Relaxed structures from a DFT study of interstitial N in Si3N4 (P63/m)

They can include metastable forms, forms that only their symmetry keeps from distorting, and reference structures, such as a clean host or a free molecule. Many lattices were held, and may come from another functional. Learned potentials proposed many of the starting structures, and made any amorphous part.

A supercell with the defect (49 N and 36 Si atoms, charge +1), relaxed in r2SCAN:
85
Lattice="3.8027 -6.5865 -5.8122 3.8027 6.5865 -5.8122 7.6055 0 5.8122" pbc="T T T"
N 6.217 -1.948 -9.424
N 6.574 2.187 -9.447
N 8.636 -2.042 -8.039
Si 5.346 -1.443 -8.007
Si 10.093 -1.108 -8.024
Si 7.389 2.657 -7.997
N 7.189 -3.899 -6.671
Si 7.802 -2.238 -6.585
N 6.215 -1.672 -6.531
N 10.022 -0.193 -6.55
Si 5.164 1.169 -6.528
Si 9.819 1.531 -6.55
N 6.588 2.153 -6.541
N 5.136 -4.65 -5.074
Si 3.574 -3.895 -5.082
N 3.801 -2.183 -5.093
N 11.428 -2.174 -5.086
N 8.621 -2.108 -5.102
Si 13.019 -1.499 -5.084
Si 5.354 -1.445 -5.059
Si 10.067 -1.125 -5.087
N 12.826 0.216 -5.093
N 8.973 1.964 -5.096
Si 7.387 2.661 -5.091
N 4.813 4.365 -5.068
N 7.6 4.378 -5.095
Si 6.202 5.396 -5.1
N 5.149 0.265 -5.034
Si 6.021 -5.073 -3.653
N 7.631 -4.405 -3.723
Si 7.817 -2.669 -3.659
N 6.22 -1.987 -3.651
N 11.398 2.183 -3.68
N 6.264 6.391 -3.677
N 10.37 -4.352 -3.643
N 2.394 -0.225 -3.633
N 10.003 -0.2 -3.634
Si 5.183 1.189 -3.588
Si 12.779 1.174 -3.65
Si 9.815 1.52 -3.643
N 6.586 2.197 -3.617
Si 3.992 3.931 -3.62
N 10.025 4.531 -3.605
N 3.783 2.209 -3.494
N 5.185 -4.622 -2.199
Si 11.174 -3.894 -2.18
N 3.791 -2.208 -2.181
N 8.614 -2.175 -2.202
N 11.401 -2.183 -2.172
Si 5.389 -1.58 -2.182
Si 2.379 -1.203 -2.199
Si 10.012 -1.147 -2.184
N 5.3 0.173 -2.161
N 12.756 0.258 -2.196
N 8.992 1.968 -2.186
Si 7.435 2.698 -2.193
N 7.628 4.405 -2.176
Si 9.226 5.063 -2.172
N 7.611 -4.398 -0.767
N 2.216 -0.3 -0.753
Si 8.995 -5.43 -0.73
N 10.372 -4.381 -0.724
Si 7.826 -2.688 -0.743
N 6.224 -2.022 -0.731
N 9.975 -0.205 -0.73
Si 5.528 0.951 -0.66
Si 2.062 1.421 -0.725
Si 9.812 1.518 -0.725
N 6.661 2.193 -0.721
N 11.392 2.199 -0.702
Si 11.615 3.904 -0.726
N 10.047 4.627 -0.715
N 3.913 1.62 -0.49
N 8.615 -2.181 0.715
Si 10.011 -1.156 0.717
N 8.997 1.975 0.74
Si 5.414 -1.613 0.754
N 5.435 0.108 0.803
Si 7.434 2.708 0.751
Si 7.815 -2.708 2.166
Si 5.23 1.142 2.185
Si 9.797 1.493 2.194
N 8.615 -2.242 3.613
N 5.243 0.205 3.633
N 8.892 1.88 3.611

A supercell with the defect (49 N and 36 Si atoms, charge +1), relaxed in HSE06:
85
Lattice="3.8027 -6.5865 -5.8122 3.8027 6.5865 -5.8122 7.6055 0 5.8122" pbc="T T T"
N 10.051 -0.201 -9.475
N 6.221 -1.947 -9.425
N 6.571 2.189 -9.449
N 8.634 -2.07 -8.017
Si 5.351 -1.436 -8.01
Si 10.086 -1.116 -8.013
Si 7.385 2.658 -7.997
N 7.186 -3.881 -6.569
Si 7.806 -2.217 -6.551
N 6.22 -1.653 -6.539
N 10.015 -0.192 -6.545
Si 5.163 1.168 -6.534
Si 9.818 1.534 -6.545
N 6.585 2.155 -6.541
N 5.13 -4.67 -5.069
Si 3.575 -3.901 -5.082
N 3.802 -2.188 -5.095
N 11.431 -2.176 -5.084
N 8.632 -2.089 -5.077
Si 13.022 -1.498 -5.085
Si 5.355 -1.449 -5.066
Si 10.078 -1.117 -5.076
N 12.821 0.217 -5.095
N 8.973 1.968 -5.092
Si 7.385 2.662 -5.092
N 4.808 4.354 -5.056
N 7.594 4.379 -5.093
Si 6.19 5.388 -5.086
N 5.153 0.26 -5.044
N 7.625 -4.401 -3.718
N 6.218 -2.007 -3.664
Si 12.773 1.18 -3.654
N 11.395 2.194 -3.683
Si 6.019 -5.073 -3.643
N 10.377 -4.364 -3.644
Si 7.82 -2.673 -3.649
N 2.394 -0.228 -3.625
N 10.016 -0.191 -3.625
Si 5.19 1.182 -3.601
Si 9.817 1.527 -3.639
N 6.588 2.198 -3.619
Si 3.991 3.918 -3.609
N 10.026 4.558 -3.616
N 3.791 2.198 -3.5
N 5.182 -4.619 -2.192
Si 11.18 -3.894 -2.181
N 3.791 -2.21 -2.179
N 8.617 -2.172 -2.195
N 11.406 -2.182 -2.172
Si 5.394 -1.592 -2.195
Si 2.379 -1.207 -2.19
Si 10.018 -1.145 -2.179
N 5.332 0.15 -2.194
N 12.753 0.263 -2.203
N 8.994 1.972 -2.182
Si 7.437 2.699 -2.195
N 7.628 4.405 -2.173
Si 9.224 5.069 -2.175
N 7.61 -4.395 -0.763
Si 8.992 -5.428 -0.734
N 10.377 -4.388 -0.729
Si 7.827 -2.685 -0.737
N 6.224 -2.014 -0.732
N 2.191 -0.317 -0.735
N 9.98 -0.205 -0.725
Si 5.539 0.939 -0.703
Si 2.051 1.401 -0.724
Si 9.815 1.518 -0.722
N 3.909 1.605 -0.657
N 6.667 2.184 -0.721
N 11.392 2.199 -0.704
Si 11.614 3.903 -0.721
N 10.047 4.631 -0.719
N 8.617 -2.177 0.719
Si 5.401 -1.603 0.745
Si 10.016 -1.157 0.722
N 9.001 1.974 0.745
N 5.38 0.13 0.775
Si 7.438 2.705 0.751
Si 7.812 -2.698 2.166
Si 5.217 1.151 2.179
Si 9.808 1.491 2.195
N 8.612 -2.241 3.617
N 5.233 0.209 3.626
N 8.917 1.9 3.617

A supercell with the defect (49 N and 36 Si atoms, charge +1), relaxed in PBEsol:
85
Lattice="3.8027 -6.5865 -5.8122 3.8027 6.5865 -5.8122 7.6055 0 5.8122" pbc="T T T"
N 6.225 -1.963 -9.425
N 6.559 2.186 -9.447
N 8.654 -2.029 -8.056
Si 5.352 -1.466 -8.007
Si 10.106 -1.089 -8.032
Si 7.374 2.664 -7.999
N 7.213 -3.934 -6.715
Si 7.821 -2.269 -6.605
N 10.022 -0.177 -6.555
Si 9.809 1.548 -6.555
N 6.225 -1.701 -6.531
Si 5.157 1.154 -6.524
N 6.575 2.151 -6.543
N 5.124 -4.623 -5.079
Si 3.552 -3.887 -5.084
N 3.799 -2.179 -5.094
N 11.425 -2.171 -5.087
N 8.635 -2.119 -5.115
Si 5.363 -1.462 -5.055
Si 13.023 -1.517 -5.084
Si 10.07 -1.114 -5.095
N 12.825 0.199 -5.091
N 8.963 1.979 -5.099
Si 7.368 2.666 -5.092
N 4.832 4.375 -5.076
N 7.603 4.381 -5.099
Si 6.22 5.418 -5.111
N 5.147 0.251 -5.029
Si 6.01 -5.056 -3.663
N 7.634 -4.408 -3.735
Si 7.837 -2.667 -3.665
N 11.401 2.176 -3.685
N 6.279 6.411 -3.687
N 10.343 -4.342 -3.646
N 6.234 -1.989 -3.646
N 2.399 -0.207 -3.64
N 9.998 -0.187 -3.641
Si 5.17 1.175 -3.576
Si 12.774 1.155 -3.648
Si 9.807 1.537 -3.646
N 6.568 2.195 -3.618
Si 4.012 3.933 -3.627
N 10.033 4.494 -3.597
N 3.778 2.211 -3.48
N 5.176 -4.609 -2.206
Si 11.147 -3.89 -2.181
N 3.792 -2.204 -2.184
N 8.629 -2.173 -2.206
N 11.397 -2.182 -2.173
Si 5.395 -1.584 -2.175
Si 2.392 -1.185 -2.208
Si 10.021 -1.131 -2.189
N 12.753 0.239 -2.19
N 8.981 1.977 -2.187
Si 7.415 2.7 -2.194
N 7.628 4.406 -2.178
Si 9.233 5.042 -2.17
N 5.278 0.173 -2.139
N 7.61 -4.401 -0.781
N 2.238 -0.269 -0.767
Si 8.984 -5.446 -0.728
N 10.349 -4.378 -0.723
Si 7.845 -2.692 -0.747
N 6.235 -2.039 -0.732
N 9.977 -0.19 -0.735
Si 2.06 1.454 -0.729
Si 9.804 1.534 -0.726
N 6.639 2.199 -0.723
N 11.393 2.198 -0.697
Si 11.634 3.903 -0.73
N 10.056 4.611 -0.714
Si 5.509 0.947 -0.627
N 3.914 1.641 -0.327
N 8.629 -2.179 0.713
Si 10.02 -1.14 0.712
N 8.984 1.989 0.738
Si 7.413 2.714 0.748
Si 5.429 -1.642 0.759
N 5.477 0.075 0.824
Si 7.837 -2.716 2.165
Si 5.228 1.119 2.187
Si 9.781 1.511 2.196
N 8.634 -2.239 3.611
N 5.242 0.187 3.638
N 8.862 1.883 3.607

A supercell with the defect (49 N and 36 Si atoms, charge +1), relaxed in RPBE:
85
Lattice="3.8027 -6.5865 -5.8122 3.8027 6.5865 -5.8122 7.6055 0 5.8122" pbc="T T T"
N 6.226 -1.957 -9.424
N 6.562 2.184 -9.447
N 8.653 -2.029 -8.054
Si 5.354 -1.458 -8.007
Si 10.105 -1.091 -8.03
Si 7.376 2.662 -7.998
N 7.204 -3.922 -6.713
Si 7.821 -2.257 -6.601
N 10.019 -0.18 -6.553
Si 9.809 1.545 -6.553
N 6.23 -1.683 -6.53
Si 5.157 1.157 -6.524
N 6.578 2.148 -6.542
N 5.123 -4.632 -5.077
Si 3.556 -3.89 -5.083
N 3.801 -2.18 -5.094
N 11.428 -2.17 -5.087
N 8.634 -2.117 -5.111
Si 5.364 -1.457 -5.055
Si 13.026 -1.512 -5.084
Si 10.07 -1.115 -5.092
N 12.83 0.203 -5.092
N 8.961 1.972 -5.098
Si 7.37 2.665 -5.092
N 4.828 4.371 -5.073
N 7.602 4.383 -5.1
Si 6.213 5.414 -5.108
N 5.147 0.254 -5.03
Si 6.011 -5.058 -3.66
N 7.633 -4.408 -3.729
Si 7.835 -2.668 -3.663
N 11.399 2.176 -3.685
N 6.275 6.408 -3.686
N 10.347 -4.34 -3.645
N 6.234 -1.988 -3.648
N 2.395 -0.212 -3.638
N 9.995 -0.19 -3.639
Si 5.174 1.178 -3.578
Si 12.775 1.159 -3.649
Si 9.806 1.533 -3.645
N 6.571 2.196 -3.618
Si 4.008 3.932 -3.624
N 10.032 4.502 -3.599
N 3.777 2.209 -3.481
N 5.174 -4.615 -2.204
Si 11.153 -3.891 -2.18
N 3.792 -2.204 -2.182
N 8.625 -2.17 -2.204
N 11.401 -2.182 -2.17
Si 5.395 -1.585 -2.178
Si 2.386 -1.189 -2.205
Si 10.02 -1.134 -2.187
N 12.753 0.245 -2.192
N 8.978 1.971 -2.186
Si 7.418 2.701 -2.194
N 7.63 4.408 -2.177
Si 9.235 5.047 -2.17
N 5.291 0.171 -2.146
N 7.609 -4.401 -0.778
N 2.218 -0.279 -0.763
Si 8.988 -5.443 -0.729
N 10.354 -4.379 -0.723
Si 7.842 -2.691 -0.746
N 6.234 -2.036 -0.732
N 9.972 -0.194 -0.733
Si 2.058 1.444 -0.728
Si 9.803 1.53 -0.725
N 6.639 2.204 -0.723
N 11.391 2.198 -0.696
Si 11.63 3.902 -0.728
N 10.058 4.619 -0.713
Si 5.519 0.945 -0.636
N 3.911 1.627 -0.375
N 8.625 -2.176 0.714
Si 10.018 -1.144 0.714
N 8.982 1.982 0.738
Si 7.416 2.714 0.749
Si 5.428 -1.636 0.757
N 5.483 0.083 0.821
Si 7.832 -2.715 2.164
Si 5.23 1.124 2.187
Si 9.781 1.505 2.195
N 8.629 -2.241 3.611
N 5.249 0.191 3.636
N 8.863 1.874 3.607
